Relaxed point defects in Sr3GeO (Pnma)

Each is one defect in a periodic cell, named by the atoms that it adds and removes. Nearby atoms may have rearranged, and its site needn't be the most stable one. Unless it was free, the lattice is the bulk crystal's, which may come from another functional.

One interstitial Si atom (Ge12O12SiSr36, charge +2, atomic moments summing to 0.8 μB), loosely relaxed in r2SCAN+rVV10:
61
Lattice="7.1094 0 -7.1092 0 10.0599 -7.1092 7.1094 10.0599 7.1092" pbc="T T T"
Sr 5.579 9.857 -12.202
Ge 7.174 7.5 -10.789
O 3.593 10.068 -10.637
Sr 8.623 10.205 -9.17
Sr 5.086 10.359 -8.634
Sr 6.749 7.529 -7.453
O 7.069 4.993 -7.117
Ge 3.565 7.514 -7.119
O 0.031 10.068 -7.103
O 7.053 10.062 -7.117
Ge 10.602 12.47 -7.143
O 7.228 15.045 -7.106
Ge 10.825 17.576 -7.052
Sr 7.219 12.549 -6.874
Sr 7.225 2.517 -6.816
Sr 1.977 5.098 -5.569
Sr 9.152 5.321 -5.571
Sr 9.126 9.745 -5.573
Sr 2.02 9.917 -5.594
Sr 9.188 15.207 -5.542
Sr 5.582 5.134 -5.115
Sr 5.617 9.932 -5.07
Sr 12.674 15.249 -5.131
Sr 5.712 15.139 -5.024
Sr 10.699 12.506 -3.88
Sr 3.623 2.532 -3.775
Sr 3.618 12.548 -3.8
O 3.577 5.023 -3.572
Sr 3.49 7.524 -3.65
O 3.579 10.043 -3.6
O 10.703 15.025 -3.559
Ge 7.014 2.511 -3.54
Ge 7.212 7.518 -3.534
O 10.728 10.016 -3.548
Ge 7.083 12.525 -3.539
O 3.613 15.056 -3.53
Ge 7.303 17.567 -3.49
Sr 10.668 17.579 -3.296
Sr 10.808 7.507 -3.203
Sr 8.707 4.784 -2.031
Sr 1.546 4.855 -2.016
Sr 8.723 10.24 -2.009
Sr 8.716 14.885 -1.985
Sr 12.24 14.741 -1.582
Sr 5.15 4.965 -1.511
Sr 5.098 10.017 -1.487
Sr 12.258 10.281 -1.515
Sr 5.146 14.827 -1.531
Ge 2.638 7.594 -0.686
Sr 7.43 7.514 -0.189
Sr 7.12 17.579 -0.236
Ge 3.474 2.599 0.002
O 7.21 10.032 0.011
Ge 10.575 12.546 0.02
O 7.123 15.029 -0.009
Sr 7.133 12.51 0.208
Si 4.454 7.465 0.611
Sr 9.19 9.912 1.575
Sr 5.71 9.891 2.096
Ge 7.054 12.564 3.554
Sr 8.689 10.212 5.107

One interstitial Si atom (Ge12O12SiSr36, charge +4), loosely relaxed in r2SCAN+rVV10:
61
Lattice="7.1094 0 -7.1092 0 10.0599 -7.1092 7.1094 10.0599 7.1092" pbc="T T T"
Ge 7.059 7.475 -10.618
Sr 5.539 10.208 -9.145
Sr 8.798 14.723 -9.014
Sr 8.962 10.458 -8.769
Sr 7.117 7.583 -7.394
O 7.111 5.039 -7.128
Ge 3.541 8.084 -7.07
Ge 10.624 12.608 -7.055
O 7.095 15.035 -7.116
Ge 10.716 17.591 -7.087
O 7.215 10.044 -7.042
Sr 7.131 2.483 -6.821
Si 3.663 10.457 -6.813
Sr 7.062 12.522 -6.689
Sr 1.915 5.387 -5.492
Sr 9.025 15.311 -5.512
Sr 9.002 5.312 -5.429
Sr 9.097 9.754 -5.415
Sr 12.323 19.866 -5.444
Sr 12.547 15.337 -5.262
Sr 5.503 5.182 -5.199
Sr 1.461 9.748 -4.99
Sr 5.746 9.742 -4.869
Sr 3.636 12.477 -4.053
Sr 3.51 2.517 -3.925
Sr 10.681 12.573 -3.933
Ge 7.079 2.495 -3.592
O 3.554 5.079 -3.604
O 3.576 15.01 -3.598
O 10.654 15.083 -3.559
Ge 7.227 17.589 -3.566
Ge 7.214 7.364 -3.55
O 10.678 10.039 -3.532
Ge 7.023 12.534 -3.517
O 3.572 10.044 -3.369
Sr 10.628 17.583 -3.282
Sr 10.615 7.497 -3.134
Sr 3.581 7.587 -3.106
Sr 1.607 4.912 -1.976
Sr 8.697 14.768 -1.984
Sr 8.802 10.361 -1.862
Sr 5.293 4.843 -1.737
Sr 12.326 10.38 -1.721
Sr 5.205 14.736 -1.683
Sr 12.379 14.784 -1.75
Sr 5.227 10.416 -1.53
Ge 3.421 2.561 -0.396
Sr 7.134 7.527 -0.395
Sr 6.979 17.617 -0.408
O 7.127 10.06 0.025
O 14.138 10.06 0.002
Ge 10.608 12.673 -0.042
O 7.141 15.115 -0.016
Ge 3.666 7.499 0.068
Sr 7.188 12.59 0.42
Sr 8.937 9.751 1.667
Sr 5.506 5.371 1.927
Sr 5.461 9.738 1.924
O 10.658 10.046 3.483
Ge 7.086 12.608 3.6
Sr 8.696 10.214 5.122

One interstitial Si atom (Ge12O12SiSr36, atomic moments summing to 0.8 μB), loosely relaxed in r2SCAN+rVV10:
61
Lattice="7.1094 0 -7.1092 0 10.0599 -7.1092 7.1094 10.0599 7.1092" pbc="T T T"
Sr 5.583 9.861 -12.174
Ge 7.201 7.55 -10.671
Sr 8.628 10.143 -9.143
Sr 5.115 10.41 -8.594
Sr 7.037 7.534 -7.313
O 7.06 5.031 -7.097
Ge 3.676 7.64 -7.057
O 7.215 10.031 -7.077
Ge 10.701 12.57 -7.069
O 7.205 15.09 -7.075
Ge 10.815 17.597 -7.112
Sr 6.874 2.505 -6.93
Sr 7.501 12.561 -6.729
Si 4.433 12.544 -6.331
Sr 9.192 4.986 -5.617
Sr 2.06 5.283 -5.592
Sr 9.192 9.737 -5.568
Sr 2.098 10.105 -5.601
Sr 9.17 15.41 -5.524
Sr 12.691 15.232 -5.079
Sr 5.621 5.221 -5.031
Sr 5.659 9.921 -5.013
Sr 5.648 15.21 -5.031
Sr 3.46 2.507 -3.939
Sr 10.696 12.561 -3.776
Ge 7.06 2.504 -3.553
O 3.563 5.031 -3.581
O 10.685 10.012 -3.554
O 10.667 20.11 -3.568
Ge 7.252 7.529 -3.544
O 3.587 10.042 -3.469
O 3.591 15.072 -3.482
O 10.686 15.118 -3.523
Ge 7.236 17.585 -3.541
Sr 3.684 12.565 -3.38
Ge 7.117 12.564 -3.41
Sr 3.567 7.539 -3.291
Sr 10.644 7.491 -3.322
Sr 10.728 17.635 -3.191
Sr 1.443 4.948 -2.105
Sr 8.659 4.898 -2.001
Sr 8.688 10.213 -1.993
Sr 8.675 14.905 -1.999
Sr 5.099 4.671 -1.501
Sr 5.13 10.17 -1.468
Sr 12.187 10.164 -1.539
Sr 12.179 14.923 -1.519
Sr 5.162 14.996 -1.48
Ge 2.732 2.526 -0.734
Sr 7.002 7.498 -0.273
Sr 7.143 17.636 -0.18
Ge 3.674 7.424 0.02
O 7.135 10.011 0.024
O 14.191 10.055 0.005
Ge 10.571 12.559 -0.048
O 7.159 15.115 0.031
Sr 7.188 12.566 0.257
Sr 9.146 9.765 1.523
Sr 5.604 9.901 2.047
Ge 6.937 12.578 3.522
Sr 8.556 10.173 4.997

One interstitial Si atom (Ge12O12SiSr36, charge -2), relaxed in r2SCAN+rVV10:
61
Lattice="7.1094 0 -7.1092 0 10.0599 -7.1092 7.1094 10.0599 7.1092" pbc="T T T"
Sr 5.596 9.841 -12.156
Ge 7.164 7.509 -10.651
O 10.683 15.066 -10.54
Sr 8.562 10.161 -9.182
Sr 5.012 10.46 -8.514
Sr 7.102 7.522 -7.278
O 7.012 5.026 -7.096
O 7.22 10.016 -7.072
O 7.214 15.078 -7.062
Ge 10.77 17.579 -7.087
Sr 6.819 2.487 -7.024
Ge 3.651 7.613 -7.025
Ge 10.689 12.569 -7.041
Sr 7.419 12.555 -6.713
Si 4.401 12.542 -6.242
Sr 9.242 4.735 -5.68
Sr 2.167 10.312 -5.657
Sr 2.071 5.174 -5.615
Sr 9.192 9.823 -5.591
Sr 9.158 15.352 -5.52
Sr 12.668 15.236 -5.078
Sr 5.651 5.225 -4.993
Sr 5.625 9.914 -5.011
Sr 5.613 15.19 -5.032
Sr 3.502 2.486 -3.94
Sr 10.723 12.548 -3.714
Ge 7.029 2.491 -3.598
O 3.546 5.032 -3.626
Ge 7.211 7.549 -3.507
O 10.661 9.985 -3.549
O 10.669 15.118 -3.508
Ge 7.217 17.559 -3.507
Sr 3.48 7.528 -3.356
Sr 10.491 7.453 -3.423
O 3.563 10.021 -3.414
Ge 7.157 12.544 -3.416
Sr 3.826 12.554 -3.308
Sr 10.689 17.647 -3.187
Sr 1.413 4.893 -2.124
Sr 8.615 4.824 -2.015
Sr 8.656 10.203 -1.985
Sr 8.642 14.887 -2.006
Sr 12.148 10.022 -1.517
Sr 12.135 14.987 -1.477
Sr 5.131 15.122 -1.462
Sr 4.98 4.601 -1.433
Sr 5.06 10.052 -1.424
Ge 2.691 2.509 -0.839
Sr 7.006 7.451 -0.277
Ge 10.521 12.524 -0.088
Sr 7.277 17.653 -0.093
O 7.099 9.98 0.028
O 14.136 10.034 -0.007
O 7.142 15.113 0.035
Ge 3.641 7.419 0.061
Sr 7.089 12.548 0.214
Sr 9.127 9.774 1.514
Sr 5.585 9.84 2.064
O 10.648 10.024 3.496
Ge 6.896 12.566 3.47
Sr 8.514 10.207 4.972

One interstitial Si atom (Ge12O12SiSr36, charge -1, atomic moments summing to 0.4 μB), relaxed in r2SCAN+rVV10:
61
Lattice="7.1094 0 -7.1092 0 10.0599 -7.1092 7.1094 10.0599 7.1092" pbc="T T T"
Sr 5.579 9.85 -12.164
Ge 7.152 7.526 -10.642
O 10.682 15.053 -10.585
Sr 8.58 10.171 -9.174
Sr 5.051 10.375 -8.54
Sr 7.103 7.522 -7.278
O 7.041 5.016 -7.093
O 7.193 10.025 -7.077
Ge 10.683 12.566 -7.062
O 7.212 15.08 -7.068
Ge 10.761 17.58 -7.086
Sr 6.816 2.478 -7.015
Ge 3.651 7.617 -7.031
Sr 7.426 12.56 -6.717
Si 4.402 12.522 -6.286
Sr 9.19 4.847 -5.64
Sr 2.06 5.166 -5.616
Sr 9.184 9.821 -5.584
Sr 2.144 10.269 -5.64
Sr 9.158 15.345 -5.517
Sr 12.667 15.236 -5.082
Sr 5.623 5.221 -5.005
Sr 5.633 9.893 -4.997
Sr 5.619 15.214 -5.047
Sr 3.49 2.494 -3.916
Sr 10.734 12.545 -3.723
Ge 7.021 2.492 -3.589
O 3.538 5.03 -3.616
O 10.661 9.988 -3.553
Ge 7.225 7.524 -3.522
O 10.672 15.11 -3.51
Ge 7.209 17.557 -3.502
Sr 3.468 7.526 -3.353
Sr 10.509 7.464 -3.397
O 3.567 10.019 -3.423
Ge 7.142 12.552 -3.429
Sr 3.819 12.546 -3.332
Sr 10.67 17.634 -3.207
Sr 1.416 4.915 -2.12
Sr 8.632 4.817 -2.005
Sr 8.657 10.218 -1.992
Sr 8.646 14.883 -2.004
Sr 12.146 10.025 -1.518
Sr 12.149 14.988 -1.491
Sr 5.14 15.114 -1.479
Sr 5.004 4.643 -1.449
Sr 5.063 10.045 -1.421
Ge 2.701 2.517 -0.783
Sr 7.047 7.461 -0.282
Ge 10.539 12.53 -0.07
Sr 7.255 17.642 -0.091
O 7.105 9.984 0.027
O 14.137 10.029 -0.002
O 7.138 15.107 0.031
Ge 3.637 7.412 0.056
Sr 7.082 12.546 0.214
Sr 9.127 9.801 1.52
Sr 5.59 9.837 2.065
O 10.644 10.039 3.539
Ge 6.919 12.566 3.479
Sr 8.51 10.186 4.986

One interstitial Si atom (Ge12O12SiSr36, charge +1, atomic moments summing to 0.4 μB), relaxed in r2SCAN+rVV10:
61
Lattice="7.1094 0 -7.1092 0 10.0599 -7.1092 7.1094 10.0599 7.1092" pbc="T T T"
Sr 5.57 9.88 -12.178
Ge 7.187 7.553 -10.674
Sr 8.644 10.134 -9.141
Sr 5.142 10.373 -8.606
Sr 7.036 7.534 -7.313
O 7.051 5.037 -7.093
Ge 3.665 7.62 -7.065
O 7.229 10.02 -7.08
Ge 10.714 12.571 -7.071
O 7.204 15.09 -7.077
Ge 10.802 17.599 -7.112
Sr 6.857 2.51 -6.923
Sr 7.523 12.554 -6.746
Si 4.504 12.486 -6.371
Sr 9.153 5.031 -5.588
Sr 2.038 5.27 -5.57
Sr 9.199 9.729 -5.572
Sr 2.088 10.081 -5.594
Sr 9.157 15.405 -5.515
Sr 5.623 15.215 -5.065
Sr 12.678 15.224 -5.092
Sr 5.586 5.219 -5.046
Sr 5.665 9.901 -5.023
Sr 3.446 2.511 -3.904
Sr 10.697 12.563 -3.778
O 3.552 0.003 -3.551
O 3.557 5.027 -3.567
Ge 7.254 7.517 -3.55
O 10.685 10.017 -3.559
Ge 7.063 2.51 -3.549
O 3.59 10.039 -3.478
O 3.592 15.067 -3.501
O 10.684 15.117 -3.527
Ge 7.216 17.584 -3.536
Sr 3.665 12.562 -3.413
Ge 7.102 12.583 -3.407
Sr 3.57 7.534 -3.292
Sr 10.66 7.494 -3.327
Sr 10.726 17.638 -3.218
Sr 1.449 4.962 -2.078
Sr 8.684 4.904 -1.982
Sr 8.691 10.204 -1.998
Sr 8.698 14.928 -1.973
Sr 5.121 4.682 -1.511
Sr 5.135 10.169 -1.478
Sr 12.196 10.158 -1.548
Sr 12.188 14.937 -1.533
Sr 5.18 14.998 -1.501
Ge 2.716 2.56 -0.643
Sr 7.018 7.503 -0.268
Sr 7.127 17.636 -0.16
Ge 3.678 7.423 0.015
O 7.135 10.014 0.016
O 14.189 10.056 0.012
Ge 10.565 12.562 -0.045
O 7.157 15.116 0.033
Sr 7.174 12.567 0.245
Sr 9.134 9.787 1.531
Sr 5.597 9.903 2.032
Ge 6.965 12.573 3.513
Sr 8.572 10.167 5.028

One interstitial Si atom (Ge12O12SiSr36, charge +3, atomic moments summing to 0.4 μB), loosely relaxed in r2SCAN+rVV10:
61
Lattice="7.1094 0 -7.1092 0 10.0599 -7.1092 7.1094 10.0599 7.1092" pbc="T T T"
Ge 6.99 7.486 -10.539
Sr 8.672 14.819 -9.018
Sr 5.341 10.33 -8.946
Sr 8.937 10.319 -8.637
Sr 7.004 7.555 -7.391
Si 2.694 9.894 -7.298
O 0.888 10 -7.168
Ge 3.477 12.266 -7.173
O 7.082 4.988 -7.085
Ge 10.548 12.632 -7.149
Ge 10.826 17.6 -7.143
O 7.063 10.054 -7.044
Sr 7.326 2.473 -6.793
Ge 3.533 7.672 -6.821
Sr 7.168 12.572 -6.657
Sr 8.987 15.506 -5.494
Sr 1.815 5.315 -5.4
Sr 8.962 5.374 -5.417
Sr 8.863 9.682 -5.308
Sr 12.395 19.738 -5.297
Sr 5.475 5.199 -5.159
Sr 5.315 9.883 -5.198
Sr 12.5 15.461 -5.203
Sr 1.491 9.753 -4.694
Sr 3.584 2.502 -4.075
Sr 10.622 12.644 -4.037
Sr 3.483 12.596 -3.865
Ge 7.011 2.457 -3.552
Ge 7.103 7.519 -3.615
O 10.599 10.096 -3.563
O 3.53 4.989 -3.527
O 10.611 5.03 -3.547
Ge 6.915 12.593 -3.532
O 10.569 15.165 -3.539
O 3.504 10.057 -3.39
Sr 3.668 7.517 -3.093
Sr 10.62 7.539 -3.146
Sr 10.524 17.656 -3.033
Sr 8.659 10.396 -1.969
Sr 1.55 4.864 -1.947
Sr 8.671 14.711 -1.947
Sr 12.162 10.434 -1.778
Sr 5.232 10.475 -1.675
Sr 12.276 14.764 -1.674
Sr 5.114 4.565 -1.597
Sr 5.142 14.836 -1.591
Sr 6.882 7.523 -0.468
Sr 7.202 17.616 -0.466
Ge 10.535 12.582 -0.095
O 7.025 5.016 0.001
O 7.053 10.057 -0.049
O 7.111 15.135 -0.003
Ge 3.553 7.503 0.08
Sr 7.102 12.598 0.444
Sr 9.034 9.656 1.364
Sr 5.339 9.765 1.808
Sr 5.471 5.326 1.982
O 10.607 10.058 3.313
Ge 7.151 7.609 3.464
Ge 6.863 12.78 3.543
Sr 8.448 10.411 4.495
